Relaxed point defects in Zn3BeS4 (I-42m)

Each is one defect in a periodic cell, named by the atoms that it adds and removes. Nearby atoms may have rearranged, and its site needn't be the most stable one. Unless it was free, the lattice is the bulk crystal's, which may come from another functional.

One S vacancy (Be6S23Zn18, charge +2), loosely relaxed in r2SCAN:
47
Lattice="2.6315 -7.8946 -5.2406 2.6315 7.8946 -5.2406 7.8946 -2.6315 5.2406" pbc="T T T"
Zn 5.267 -2.64 -7.909
Zn 8.166 -0.31 -7.537
Zn 4.957 2.906 -7.547
S 4.033 -4.039 -6.488
S 6.455 -1.258 -6.464
S 4.025 1.189 -6.472
Be 5.59 -4.945 -5.569
Zn 2.662 -2.578 -5.25
Zn 7.913 -2.642 -5.201
Be 5.271 0.005 -5.212
Be 10.528 -0.017 -5.206
Zn 7.894 2.628 -5.211
Be 5.246 5.264 -5.209
S 11.698 -4.076 -3.984
S 6.481 -4.049 -3.981
S 4.033 -1.207 -3.999
S 9.294 -1.217 -3.995
S 6.51 1.214 -4.018
S 4.036 4.025 -4.01
Zn 2.613 0.029 -2.656
Zn 5.304 2.623 -2.658
Zn 7.941 -5.275 -2.645
Zn 5.258 -2.585 -2.637
Zn 10.49 -2.625 -2.624
Zn 7.886 0 -2.603
S 3.866 1.405 -1.258
S 9.121 -9.103 -1.246
S 6.705 -6.639 -1.215
S 9.113 -3.861 -1.244
S 3.889 -3.819 -1.213
S 1.42 -1.402 -1.249
S 6.666 -1.413 -1.241
S 9.13 1.412 -1.249
S 6.657 3.862 -1.241
Zn 10.199 4.936 -0.318
Be 7.884 -2.642 -0.016
Zn 5.299 0.013 -0.017
Zn 10.498 0 0.007
Be 7.866 2.594 -0.018
S 9.169 -6.668 1.203
S 6.664 -3.855 1.235
S 3.849 -1.365 1.214
S 9.112 -1.41 1.213
S 6.67 1.382 1.226
Zn 7.883 -5.274 2.581
Zn 5.245 -2.645 2.587
Zn 7.914 -0.018 2.586

One S vacancy (Be6S23Zn18, charge -2), relaxed in r2SCAN:
47
Lattice="2.6315 -7.8946 -5.2406 2.6315 7.8946 -5.2406 7.8946 -2.6315 5.2406" pbc="T T T"
Zn 5.195 0.233 -10.031
Zn 5.249 1.989 -8.331
Zn 5.269 -2.65 -7.741
S 6.498 -1.142 -6.543
S 4.003 1.193 -6.42
S 4.101 -4.159 -6.34
Zn 7.901 -2.488 -5.316
Be 5.268 -0.06 -5.256
Zn 2.664 -2.7 -5.17
Zn 2.646 2.632 -5.214
Be 5.535 -5.329 -5.109
S 6.634 -3.927 -4.001
S 9.353 -1.219 -3.987
S 6.525 1.202 -4.025
S 4.03 4.043 -3.987
S 11.68 -4.171 -3.934
S 4.031 -1.246 -3.949
Zn 5.172 -6.988 -3.529
Zn 5.318 2.635 -2.673
Zn 7.879 -5.279 -2.571
Zn 5.236 -2.706 -2.583
Zn 10.531 -2.683 -2.578
Zn 2.61 -0.025 -2.554
Zn 7.905 -0.028 -2.628
S 3.768 -3.975 -1.356
S 6.603 -6.689 -1.293
S 3.957 1.402 -1.286
S 9.095 -9.113 -1.228
S 9.139 -3.897 -1.171
S 6.689 -1.449 -1.231
S 9.108 1.392 -1.224
S 6.672 3.875 -1.248
S 1.327 -1.31 -1.117
Zn 5.251 -5.253 -0.087
Be 2.635 -2.647 -0.061
Be 7.877 -7.829 -0.035
Be 7.894 -2.666 0.037
Zn 5.245 -0.068 0.019
Be 7.851 2.595 0.019
S 3.76 -1.379 1.202
S 9.138 -6.701 1.288
S 6.636 -3.867 1.254
S 9.127 -1.415 1.265
S 6.64 1.36 1.263
Zn 5.213 -2.553 2.585
Zn 7.92 -5.23 2.675
Zn 7.91 -0.009 2.683

One S vacancy (Be6S23Zn18, charge +1, atomic moments summing to 0.4 μB), loosely relaxed in r2SCAN:
47
Lattice="2.6315 -7.8946 -5.2406 2.6315 7.8946 -5.2406 7.8946 -2.6315 5.2406" pbc="T T T"
Zn 5.273 -2.637 -7.882
Zn 7.827 -0.002 -7.838
Zn 5.254 2.572 -7.814
S 4.027 -4.043 -6.479
S 6.463 -1.236 -6.471
S 4.026 1.197 -6.464
Be 5.54 -4.992 -5.508
Zn 2.628 -2.617 -5.218
Zn 7.929 -2.6 -5.242
Be 5.252 -0.012 -5.224
Be 10.524 -0.001 -5.232
Zn 7.899 2.633 -5.232
Be 5.258 5.26 -5.233
S 11.719 -4.067 -3.976
S 6.505 -4.027 -3.998
S 4.022 -1.224 -3.988
S 9.302 -1.21 -3.993
S 6.503 1.212 -4.018
S 4.038 4.029 -4.01
Zn 5.302 2.628 -2.657
Zn 7.906 -5.291 -2.62
Zn 5.239 -2.625 -2.617
Zn 10.505 -2.628 -2.614
Zn 2.607 0.015 -2.635
Zn 7.882 0 -2.605
S 6.644 -6.679 -1.257
S 9.142 -9.112 -1.215
S 3.853 -3.876 -1.249
S 9.113 -3.871 -1.24
S 1.409 -1.381 -1.215
S 6.654 -1.419 -1.237
S 3.87 1.406 -1.247
S 9.127 1.413 -1.247
S 6.664 3.859 -1.24
Zn 10.401 5.141 -0.056
Be 7.88 -2.65 -0.008
Zn 5.281 -0.005 0.018
Zn 10.515 0.005 -0.003
Be 7.883 2.611 -0.013
S 9.176 -6.712 1.247
S 3.818 -1.356 1.24
S 9.119 -1.414 1.216
S 6.673 1.393 1.24
S 6.659 -3.856 1.254
Zn 7.913 -5.273 2.611
Zn 5.242 -2.614 2.619
Zn 7.905 -0.03 2.595

One S vacancy (Be6S23Zn18, charge -1, atomic moments summing to 0.5 μB), relaxed in r2SCAN:
47
Lattice="2.6315 -7.8946 -5.2406 2.6315 7.8946 -5.2406 7.8946 -2.6315 5.2406" pbc="T T T"
Zn 5.277 0.218 -10.072
Zn 5.278 -2.631 -7.805
S 6.516 -1.125 -6.576
S 4.033 1.202 -6.475
S 4.096 -4.115 -6.385
Zn 7.898 -2.514 -5.322
Be 5.264 -0.034 -5.27
Be 5.482 -5.238 -5.205
Zn 2.654 -2.671 -5.189
Zn 2.648 2.62 -5.249
S 11.705 -4.106 -3.954
S 6.578 -3.964 -4.004
S 4.035 -1.233 -3.97
S 9.319 -1.217 -4.003
S 6.508 1.208 -4.021
S 4.029 4.023 -3.997
Zn 4.976 -7.336 -3.181
Zn 2.769 -5.756 -2.979
Zn 5.303 2.627 -2.651
Zn 7.894 -5.274 -2.589
Zn 5.223 -2.686 -2.587
Zn 10.51 -2.657 -2.595
Zn 2.602 -0.027 -2.573
Zn 7.887 -0.021 -2.622
S 3.771 -3.975 -1.355
S 6.61 -6.685 -1.308
S 9.137 -9.12 -1.199
S 9.129 -3.887 -1.189
S 6.665 -1.44 -1.227
S 3.909 1.393 -1.24
S 9.112 1.393 -1.235
S 6.668 3.869 -1.241
S 1.34 -1.33 -1.132
Zn 5.254 -5.257 -0.071
Be 7.885 -7.858 -0.033
Be 7.886 -2.661 0.026
Be 2.616 -2.645 -0.043
Zn 5.259 -0.052 0.038
Be 7.878 2.612 0.013
S 3.762 -1.361 1.228
S 9.132 -1.415 1.246
S 9.173 -6.729 1.269
S 6.64 -3.871 1.253
S 6.665 1.373 1.261
Zn 5.231 -2.568 2.615
Zn 7.931 -5.258 2.659
Zn 7.92 -0.015 2.66

One S vacancy (Be6S23Zn18, charge -3, atomic moments summing to 0.5 μB), loosely relaxed in r2SCAN:
47
Lattice="2.6315 -7.8946 -5.2406 2.6315 7.8946 -5.2406 7.8946 -2.6315 5.2406" pbc="T T T"
Zn 5.287 0.246 -10
Zn 5.377 2.104 -8.091
Zn 5.267 -2.616 -7.773
S 6.485 -1.152 -6.526
S 4.113 -4.135 -6.39
S 3.96 1.171 -6.375
Zn 7.896 -2.484 -5.307
Be 5.546 -5.309 -5.205
Zn 2.668 -2.72 -5.175
Be 5.261 -0.078 -5.245
Zn 2.625 2.627 -5.197
S 6.647 -3.942 -4.018
S 9.355 -1.223 -3.977
S 6.539 1.191 -4.03
S 4.023 4.051 -3.996
S 11.658 -4.151 -3.942
S 4.038 -1.27 -3.947
Zn 4.774 -6.805 -3.769
Zn 5.348 2.659 -2.708
Zn 7.849 -5.32 -2.582
Zn 5.256 -2.735 -2.589
Zn 10.514 -2.689 -2.566
Zn 7.904 -0.039 -2.616
Zn 2.617 -0.045 -2.546
S 3.992 1.418 -1.351
S 6.637 -6.724 -1.274
S 3.812 -3.913 -1.253
S 9.106 -9.14 -1.201
S 9.121 -3.92 -1.167
S 1.365 -1.402 -1.193
S 6.678 -1.448 -1.216
S 9.111 1.392 -1.228
S 6.676 3.879 -1.245
Zn 5.291 -5.295 -0.104
Be 7.903 -7.837 -0.033
Be 7.886 -2.677 0.044
Be 2.665 -2.609 -0.03
Zn 5.193 -0.047 0.036
Be 7.85 2.6 0.022
S 3.751 -1.342 1.247
S 9.175 -6.749 1.282
S 6.647 -3.885 1.263
S 9.111 -1.425 1.285
S 6.644 1.345 1.258
Zn 7.966 -5.286 2.628
Zn 5.21 -2.542 2.577
Zn 7.892 -0.024 2.707

One Zn vacancy (Be6S24Zn17, charge -1, atomic moments summing to 0.7 μB), relaxed in r2SCAN:
47
Lattice="2.6315 -7.8946 -5.2406 2.6315 7.8946 -5.2406 7.8946 -2.6315 5.2406" pbc="T T T"
Zn 5.209 -2.573 -7.935
S 4.06 -4.017 -6.492
S 6.491 -1.212 -6.51
S 4.045 1.213 -6.505
Zn 7.906 -2.61 -5.268
Be 5.26 -0.008 -5.257
Zn 2.638 2.611 -5.255
Be 5.251 -5.271 -5.198
Zn 2.637 -2.641 -5.243
Zn 7.903 2.63 -5.225
Be 5.253 5.257 -5.248
S 4.019 -6.498 -4.104
S 11.77 -4.015 -4.098
S 6.52 -4.011 -4.008
S 4.035 -1.223 -4
S 9.292 -1.225 -3.998
S 6.492 1.218 -4.003
S 4.028 4.021 -4.009
Zn 5.207 -7.831 -2.696
Zn 2.689 -5.322 -2.69
Zn 10.584 -2.692 -2.69
Zn 7.894 -5.263 -2.606
Zn 5.257 -2.64 -2.617
Zn 2.592 -0.044 -2.563
Zn 7.895 -0.01 -2.607
Zn 5.251 2.63 -2.618
Zn 7.918 5.28 -2.566
S 9.088 -9.087 -1.225
S 6.655 -6.674 -1.244
S 3.865 -3.884 -1.245
S 9.132 -3.845 -1.239
S 1.43 -1.436 -1.205
S 6.663 -1.415 -1.224
S 3.861 1.409 -1.239
S 9.117 1.392 -1.234
S 6.661 3.839 -1.237
Be 7.904 -7.903 0.001
Be 7.9 -2.643 0.019
Zn 5.247 -0.001 0.011
Be 7.915 2.634 0.053
S 9.129 -6.664 1.243
S 3.864 -1.417 1.248
S 6.674 -3.869 1.259
S 9.132 -1.41 1.25
S 6.657 1.382 1.255
Zn 7.945 -5.249 2.681
Zn 7.883 -0.029 2.677

One Be vacancy (Be5S24Zn18, charge -2), relaxed in r2SCAN:
47
Lattice="2.6315 -7.8946 -5.2406 2.6315 7.8946 -5.2406 7.8946 -2.6315 5.2406" pbc="T T T"
Zn 5.261 -0.002 -10.448
Zn 5.324 -2.617 -7.846
Zn 7.861 -0.066 -7.849
Zn 5.197 2.605 -7.829
S 4.03 -4.034 -6.481
S 6.507 -1.253 -6.51
S 4.006 1.236 -6.504
Zn 7.86 -2.601 -5.312
Zn 2.678 2.598 -5.298
Be 5.258 -5.266 -5.245
Zn 2.644 -2.598 -5.182
Be 10.496 -0.002 -5.245
Zn 7.873 2.592 -5.179
Be 5.271 5.229 -5.239
S 4.034 -6.484 -3.998
S 6.492 -4.035 -4.014
S 11.75 -4.04 -3.99
S 3.998 -1.254 -3.976
S 9.27 -1.225 -4.027
S 6.52 1.244 -3.983
S 4.041 4.016 -4.011
Zn 5.327 2.61 -2.652
Zn 7.873 -5.249 -2.612
Zn 5.2 -2.619 -2.647
Zn 10.54 -2.561 -2.614
Zn 2.652 -0.056 -2.632
Zn 7.88 0.059 -2.647
Zn 10.524 2.626 -2.61
Zn 7.888 5.248 -2.621
S 6.659 -6.679 -1.258
S 9.122 -3.847 -1.252
S 6.684 -1.419 -1.26
S 9.118 -9.123 -1.236
S 3.863 -3.881 -1.228
S 1.39 -1.414 -1.206
S 3.861 1.415 -1.244
S 9.128 1.418 -1.209
S 6.686 3.853 -1.217
Be 7.907 -2.625 -0.007
Zn 5.287 -0.002 -0.043
Be 7.906 2.636 0.011
S 9.097 -6.668 1.218
S 6.683 -3.847 1.237
S 3.892 -1.406 1.206
S 9.131 -1.404 1.241
S 6.661 1.404 1.245
Zn 7.909 -0.007 2.625

One Be vacancy (Be5S24Zn18, charge -1, atomic moments summing to 0.7 μB), relaxed in r2SCAN:
47
Lattice="2.6315 -7.8946 -5.2406 2.6315 7.8946 -5.2406 7.8946 -2.6315 5.2406" pbc="T T T"
Zn 5.265 0.002 -10.462
Zn 5.289 -2.635 -7.859
Zn 7.889 -0.026 -7.874
Zn 5.245 2.64 -7.854
S 6.525 -1.259 -6.553
S 3.994 1.259 -6.557
S 4.03 -4.038 -6.48
Be 5.266 -5.266 -5.255
Zn 7.852 -2.611 -5.262
Zn 2.658 2.59 -5.251
Zn 2.648 -2.604 -5.185
Be 10.503 -0.004 -5.241
Zn 7.88 2.605 -5.172
Be 5.266 5.235 -5.234
S 4.038 -6.478 -4.009
S 6.482 -4.035 -4.006
S 11.751 -4.039 -4.001
S 4.01 -1.24 -4.008
S 9.271 -1.224 -4.013
S 6.512 1.241 -4.008
S 4.046 4.008 -4.002
Zn 7.875 -5.258 -2.613
Zn 5.197 -2.605 -2.647
Zn 10.515 -2.616 -2.62
Zn 2.664 -0.064 -2.629
Zn 7.868 0.062 -2.642
Zn 5.332 2.597 -2.639
Zn 10.524 2.628 -2.602
Zn 7.893 5.251 -2.616
S 6.682 -1.412 -1.261
S 9.115 -9.124 -1.231
S 6.661 -6.669 -1.244
S 3.87 -3.869 -1.223
S 9.11 -3.859 -1.242
S 1.395 -1.415 -1.21
S 3.868 1.408 -1.249
S 9.128 1.406 -1.209
S 6.675 3.862 -1.214
Be 7.903 -2.623 -0.002
Zn 5.283 -0.004 -0.034
Be 7.896 2.631 0.021
S 9.098 -6.666 1.226
S 6.687 -3.846 1.244
S 3.888 -1.411 1.215
S 6.661 1.399 1.245
S 9.13 -1.411 1.251
Zn 7.9 -0.006 2.632

One interstitial S atom (Be6S25Zn18, charge -2), loosely relaxed in r2SCAN:
49
Lattice="2.6315 -7.8946 -5.2406 2.6315 7.8946 -5.2406 7.8946 -2.6315 5.2406" pbc="T T T"
Zn 5.32 -2.617 -7.866
Zn 5.274 2.497 -7.904
S 4.029 1.156 -6.472
S 4.122 -4.029 -6.444
S 6.562 -1.215 -6.446
Be 5.025 4.957 -5.427
Zn 2.66 -2.658 -5.261
Be 5.327 -5.259 -5.202
Zn 7.954 -2.645 -5.204
Be 5.275 -0.032 -5.223
Be 10.521 0.057 -5.131
Zn 7.747 2.764 -5.011
S 4.168 -6.494 -3.959
S 6.574 -4.062 -3.974
S 11.993 -3.874 -4.023
S 4.048 -1.261 -3.993
S 3.874 3.851 -4.032
S 9.323 -1.261 -3.912
S 6.393 1.218 -3.911
S 7.584 -7.599 -3.197
Zn 2.609 -0.009 -2.662
Zn 7.985 -5.423 -2.647
Zn 5.274 -2.708 -2.621
Zn 10.539 -2.743 -2.612
Zn 7.861 0.008 -2.608
Zn 5.44 -7.858 -2.529
Zn 5.259 2.683 -2.538
S 1.365 -1.46 -1.35
S 9.198 1.433 -1.364
S 3.815 -3.981 -1.322
S 3.826 1.388 -1.259
S 6.753 3.961 -1.276
S 9.101 -3.894 -1.203
S 6.62 -1.413 -1.234
S 9.245 -9.063 -1.101
S 6.567 -6.493 -0.75
Zn 4.89 -0.335 -0.075
Zn 10.409 -0.095 -0.061
Be 8.199 2.824 -0.09
Be 7.838 -2.65 0.003
Zn 0.199 0.084 -0.025
S 3.449 -1.857 1.035
S 9.059 -1.438 1.229
S 7.192 1.764 1.19
S 9.204 -6.672 1.277
S 6.581 -3.693 1.308
Zn 7.867 -5.21 2.459
Zn 5.175 -2.295 2.589
Zn 7.871 0.111 2.583

One interstitial S atom (Be6S25Zn18, charge -1, atomic moments summing to 0.7 μB), relaxed in r2SCAN:
49
Lattice="2.6315 -7.8946 -5.2406 2.6315 7.8946 -5.2406 7.8946 -2.6315 5.2406" pbc="T T T"
Zn 5.284 2.524 -7.879
Zn 5.281 -2.613 -7.83
S 6.555 -1.194 -6.488
S 4.024 1.177 -6.471
S 4.126 -4.049 -6.394
Zn 2.782 -7.797 -5.257
Zn 2.639 -2.669 -5.258
Be 5.076 5.052 -5.32
Be 5.332 -5.269 -5.195
Zn 7.912 -2.613 -5.233
Be 5.269 -0.04 -5.249
Be 10.514 0.007 -5.158
Zn 7.772 2.676 -5.084
S 4.163 -6.494 -3.963
S 6.547 -4.029 -3.987
S 11.958 -3.885 -4.036
S 4.02 -1.252 -4.01
S 3.894 3.912 -4.012
S 9.31 -1.264 -3.943
S 6.406 1.199 -3.938
S 9.966 -5.955 -3.672
S 7.887 -7.357 -3.514
Zn 5.228 -2.695 -2.651
Zn 2.558 -0.024 -2.697
Zn 5.529 -7.867 -2.648
Zn 10.535 -2.716 -2.613
Zn 7.865 -0.016 -2.628
Zn 5.223 2.64 -2.583
Zn 7.836 -5.269 -2.516
S 3.812 -3.934 -1.27
S 6.632 -1.453 -1.278
S 1.378 -1.447 -1.293
S 3.766 1.382 -1.323
S 9.133 1.403 -1.304
S 9.146 -9.115 -1.157
S 9.096 -3.839 -1.158
S 6.681 3.868 -1.237
S 6.567 -6.599 -0.923
Zn 4.918 -0.324 -0.259
Be 8.1 2.776 -0.069
Be 7.832 -2.64 0.024
Zn 10.434 -0.075 -0.036
S 3.607 -1.749 1.151
S 9.026 -1.403 1.232
S 9.171 -6.698 1.266
S 6.619 -3.816 1.281
Zn 7.886 -5.271 2.552
Zn 5.227 -2.544 2.627
Zn 7.903 0.026 2.676

One interstitial Zn atom (Be6S24Zn19, charge +2), loosely relaxed in r2SCAN:
49
Lattice="2.6315 -7.8946 -5.2406 2.6315 7.8946 -5.2406 7.8946 -2.6315 5.2406" pbc="T T T"
Zn 5.266 0.006 -10.459
Zn 5.266 -2.609 -7.851
Zn 7.876 -0.001 -7.858
S 4.069 -4.009 -6.45
S 6.491 -1.223 -6.474
S 4.06 1.199 -6.516
Zn 7.891 -2.621 -5.258
Be 5.265 -0.012 -5.265
Zn 7.878 2.613 -5.264
Be 5.255 -5.266 -5.225
Be 10.526 -0.012 -5.245
Zn 2.832 2.635 -5.249
S 4.049 -6.497 -4.013
S 6.508 -4.039 -4.016
S 11.767 -4.026 -3.991
S 9.318 -1.254 -4.025
S 4.013 -1.208 -4.02
S 6.454 1.246 -4.031
S 4.054 4.068 -3.978
Zn 7.896 0.009 -2.809
Zn 5.147 -2.717 -2.733
Zn 2.657 -5.277 -2.637
Zn 10.52 -2.639 -2.625
Zn 5.291 2.658 -2.624
Zn 7.896 5.257 -2.618
Zn 7.78 -5.199 -2.516
Zn 2.721 -0.069 -2.519
S 6.639 -1.424 -1.275
S 9.154 1.432 -1.273
S 3.855 1.456 -1.256
S 9.107 -9.145 -1.223
S 6.657 -6.695 -1.227
S 3.852 -3.857 -1.239
S 9.13 -3.868 -1.239
S 1.396 -1.411 -1.225
S 6.669 3.871 -1.238
Zn 10.52 -5.273 0.003
Be 7.881 -2.74 -0.009
Be 2.635 -2.639 -0.003
Zn 5.085 0.015 0.021
Zn 7.899 0.005 -0.014
Be 7.905 2.749 -0.001
S 9.141 -6.695 1.22
S 6.642 -3.878 1.227
S 3.842 -1.427 1.258
S 9.148 -1.419 1.253
S 6.654 1.427 1.264
Zn 8.013 -5.195 2.506
Zn 7.908 0.006 2.803

One interstitial Be atom (Be7S24Zn18, charge +2), relaxed in r2SCAN:
49
Lattice="2.6315 -7.8946 -5.2406 2.6315 7.8946 -5.2406 7.8946 -2.6315 5.2406" pbc="T T T"
Zn 5.277 0.023 -10.432
Zn 5.289 -2.595 -7.84
Zn 7.887 0.002 -7.842
S 6.507 -1.214 -6.451
S 4.089 1.222 -6.497
S 4.08 -3.987 -6.431
Zn 7.932 -2.605 -5.252
Be 5.267 -5.24 -5.201
Zn 2.641 -2.625 -5.205
Be 5.288 0.01 -5.243
Zn 2.833 2.643 -5.238
S 4.064 -6.475 -3.987
S 6.542 -4.009 -3.993
S 11.776 -4.025 -3.98
S 4.033 -1.182 -3.989
S 9.34 -1.238 -4
S 6.49 1.262 -4.015
S 4.069 4.078 -3.976
Zn 7.917 0.017 -2.775
Zn 5.209 -2.663 -2.684
Zn 2.685 -5.239 -2.609
Zn 10.553 -2.626 -2.605
Zn 5.305 2.669 -2.618
Zn 7.814 -5.207 -2.52
Zn 2.695 -0.022 -2.538
S 9.125 -9.128 -1.201
S 6.679 -6.688 -1.221
S 9.146 -3.857 -1.227
S 3.893 -3.82 -1.215
S 1.394 -1.39 -1.225
S 6.721 -1.318 -1.178
S 9.1 1.35 -1.177
S 3.851 1.476 -1.25
S 6.695 3.868 -1.227
Be 7.912 -7.891 0.016
Zn 5.284 -5.261 -0.005
Be 7.904 -2.702 0.009
Be 2.648 -2.614 0.008
Zn 5.102 0.034 0.019
Be 7.908 0.028 0.017
Be 7.918 2.726 0.015
S 9.094 -1.314 1.195
S 6.724 1.35 1.208
S 9.146 -6.677 1.253
S 6.667 -3.855 1.254
S 3.858 -1.406 1.264
Zn 7.986 -5.212 2.552
Zn 5.277 -2.615 2.638
Zn 7.92 0.024 2.813

S in place of one Zn atom (Be6S25Zn17, charge +2), loosely relaxed in r2SCAN:
48
Lattice="2.6315 -7.8946 -5.2406 2.6315 7.8946 -5.2406 7.8946 -2.6315 5.2406" pbc="T T T"
Zn 5.374 -2.658 -7.821
Zn 7.954 -0.138 -7.796
Zn 5.122 2.674 -7.798
S 4.017 -4.01 -6.518
S 6.489 -1.23 -6.433
S 4.024 1.221 -6.431
Be 5.314 -5.199 -5.404
Zn 7.871 -2.67 -5.198
Be 5.266 0.004 -5.202
Be 10.423 0.079 -5.217
Zn 2.61 2.624 -5.189
Zn 7.894 2.629 -5.208
Be 5.355 5.172 -5.193
S 3.856 -6.686 -4.06
S 6.414 -4.091 -4.009
S 11.87 -3.919 -4.012
S 4.036 -1.237 -4.003
S 9.265 -1.219 -4.006
S 6.497 1.226 -3.988
S 4.058 4.015 -3.992
Zn 7.885 -5.251 -2.648
Zn 5.257 -2.624 -2.615
Zn 10.458 -2.518 -2.553
Zn 2.668 0.012 -2.647
Zn 7.876 0 -2.603
Zn 5.287 2.618 -2.609
Zn 10.509 2.623 -2.63
S 8.963 -8.926 -1.29
S 6.615 -6.629 -1.284
S 3.879 -3.91 -1.271
S 9.117 -3.863 -1.261
S 1.567 -1.551 -1.256
S 6.669 -1.418 -1.234
S 3.866 1.393 -1.239
S 9.145 1.401 -1.235
S 6.669 3.885 -1.237
Be 7.881 2.618 -0.121
Zn 10.523 -5.234 -0.002
Be 7.889 -2.64 0.001
S 0.02 -0.031 -0.027
Zn 5.315 0.022 -0.009
S 9.111 -6.648 1.217
S 3.898 -1.401 1.214
S 6.718 1.481 1.219
S 6.672 -3.852 1.26
S 9.106 -1.423 1.264
Zn 5.264 -2.625 2.619
Zn 7.893 0.031 2.578

S in place of one Zn atom (Be6S25Zn17, charge +1, atomic moments summing to 0.7 μB), relaxed in r2SCAN:
48
Lattice="2.6315 -7.8946 -5.2406 2.6315 7.8946 -5.2406 7.8946 -2.6315 5.2406" pbc="T T T"
Zn 5.245 -2.659 -7.866
Zn 5.229 2.635 -7.854
Zn 7.949 -0.024 -7.808
S 4.019 -4.039 -6.476
S 6.47 -1.224 -6.51
S 4.029 1.209 -6.504
Be 5.326 -5.192 -5.31
Zn 7.888 -2.613 -5.258
Be 5.26 -0.003 -5.261
Be 10.494 0.039 -5.22
Zn 7.877 2.647 -5.229
Be 5.319 5.195 -5.164
S 2.978 7.68 -5.084
S 4.17 -6.421 -3.995
S 11.621 -4.168 -3.97
S 6.492 -4.011 -4.007
S 4.023 -1.222 -4.009
S 9.282 -1.217 -4.016
S 6.487 1.22 -4.024
S 4.018 4.016 -4.014
Zn 2.687 0.104 -2.695
Zn 10.431 2.606 -2.663
Zn 7.881 -5.247 -2.622
Zn 5.26 -2.616 -2.626
Zn 10.492 -2.621 -2.636
Zn 7.868 -0.018 -2.636
Zn 5.276 2.627 -2.646
Zn 7.898 5.273 -2.578
S 9.028 -9.004 -1.274
S 3.85 -3.852 -1.254
S 9.098 1.395 -1.25
S 6.644 3.856 -1.251
S 6.657 -6.63 -1.22
S 9.11 -3.847 -1.24
S 1.474 -1.406 -1.195
S 6.656 -1.412 -1.24
S 3.876 1.417 -1.245
Zn 10.515 -5.245 -0.011
Be 7.886 -2.63 -0.01
Zn 5.256 -0.019 -0.004
Zn 10.514 -0.014 -0.027
Be 7.816 2.579 -0.045
S 6.65 -3.83 1.246
S 3.864 -1.414 1.248
S 9.103 -1.392 1.232
S 6.621 1.396 1.232
S 9.129 -6.638 1.259
Zn 7.872 0.015 2.615

S in place of one Be atom (Be5S25Zn18, charge +4), loosely relaxed in r2SCAN:
48
Lattice="2.6315 -7.8946 -5.2406 2.6315 7.8946 -5.2406 7.8946 -2.6315 5.2406" pbc="T T T"
Zn 5.116 -2.719 -7.95
S 4.037 -4.05 -6.467
S 6.469 -1.193 -6.462
S 4.099 1.149 -6.44
Be 5.266 -5.266 -5.241
S 5.271 -0.01 -5.243
Zn 8.026 -2.774 -5.105
S 11.775 -4.044 -4.08
S 4.037 -6.51 -4.041
S 6.488 -4.046 -3.996
S 9.339 -1.25 -3.98
S 4.03 -1.211 -3.993
S 6.458 1.177 -4.019
S 4.026 4.058 -4.012
Zn 5.387 -7.769 -2.728
Zn 2.783 -5.173 -2.729
Zn 10.445 -2.823 -2.718
Zn 7.905 -5.296 -2.625
Zn 5.373 -2.698 -2.54
Zn 7.986 -0.148 -2.523
Zn 2.537 0.132 -2.526
Zn 5.119 2.727 -2.521
S 1.427 -1.422 -1.275
S 9.092 1.424 -1.293
S 6.676 3.847 -1.288
S 9.126 -9.112 -1.242
S 6.685 -6.69 -1.211
S 9.102 -3.867 -1.217
S 3.85 -3.841 -1.23
S 6.653 -1.403 -1.193
S 3.866 1.396 -1.197
Zn 10.409 -5.389 -0.107
Zn 5.417 -5.127 -0.143
Be 7.934 -7.927 -0.004
Be 2.625 -2.594 -0.007
Be 7.88 -2.639 0.018
Be 7.859 2.608 -0.029
Zn 5.266 0.001 0.056
Zn 10.334 0.165 0.166
S 9.105 -1.404 1.236
S 6.669 1.412 1.234
S 9.109 -6.701 1.285
S 6.665 -3.844 1.261
S 3.839 -1.421 1.255
Zn 7.894 -5.242 2.607
Zn 5.278 -2.595 2.622
Zn 7.859 0.009 2.619
Zn 7.905 -2.624 5.171

S in place of one Be atom (Be5S25Zn18, charge -2), loosely relaxed in r2SCAN:
48
Lattice="2.6315 -7.8946 -5.2406 2.6315 7.8946 -5.2406 7.8946 -2.6315 5.2406" pbc="T T T"
Zn 5.35 -2.587 -7.929
Zn 7.865 -0.029 -7.913
S 4.076 -4.083 -6.64
S 6.517 -1.228 -6.586
S 4.043 1.302 -6.567
Zn 7.831 -2.587 -5.356
Be 10.417 -0.058 -5.324
Zn 2.731 2.644 -5.326
Zn 2.637 -7.848 -5.202
Be 5.242 -5.201 -5.244
S 9.229 -1.243 -4.077
S 4.037 -6.414 -4.016
S 6.444 -3.953 -4.043
S 11.759 -3.991 -4.006
S 4.101 4.032 -4.03
S 6.663 1.354 -3.917
S 3.108 -2.099 -3.774
S 4.641 -0.663 -3.813
Zn 7.831 -5.227 -2.729
Zn 10.565 -2.5 -2.664
Zn 2.608 -5.178 -2.632
Zn 5.384 -2.506 -2.551
Zn 2.749 0.063 -2.572
Zn 7.993 0.092 -2.612
Zn 5.36 2.66 -2.622
S 9.077 -3.807 -1.405
S 9.143 -9.108 -1.285
S 6.658 -6.651 -1.329
S 3.954 -3.832 -1.2
S 6.83 -1.337 -1.15
S 3.913 1.518 -1.166
S 9.211 1.492 -1.214
S 6.724 3.909 -1.224
S 1.421 -1.342 -1.148
Zn 10.277 -5.504 -0.45
Zn 5.337 -5.235 0.032
Be 2.688 -2.625 0.001
Be 8.011 -2.621 0.007
Zn 5.313 0.036 -0.026
Be 7.948 2.684 -0.016
S 8.979 -6.784 1.118
S 6.78 -3.818 1.234
S 3.937 -1.381 1.202
S 9.254 -1.418 1.209
S 6.705 1.442 1.217
Zn 7.93 -0.06 2.512
Zn 8.021 -5.232 2.594
Zn 5.31 -2.636 2.585
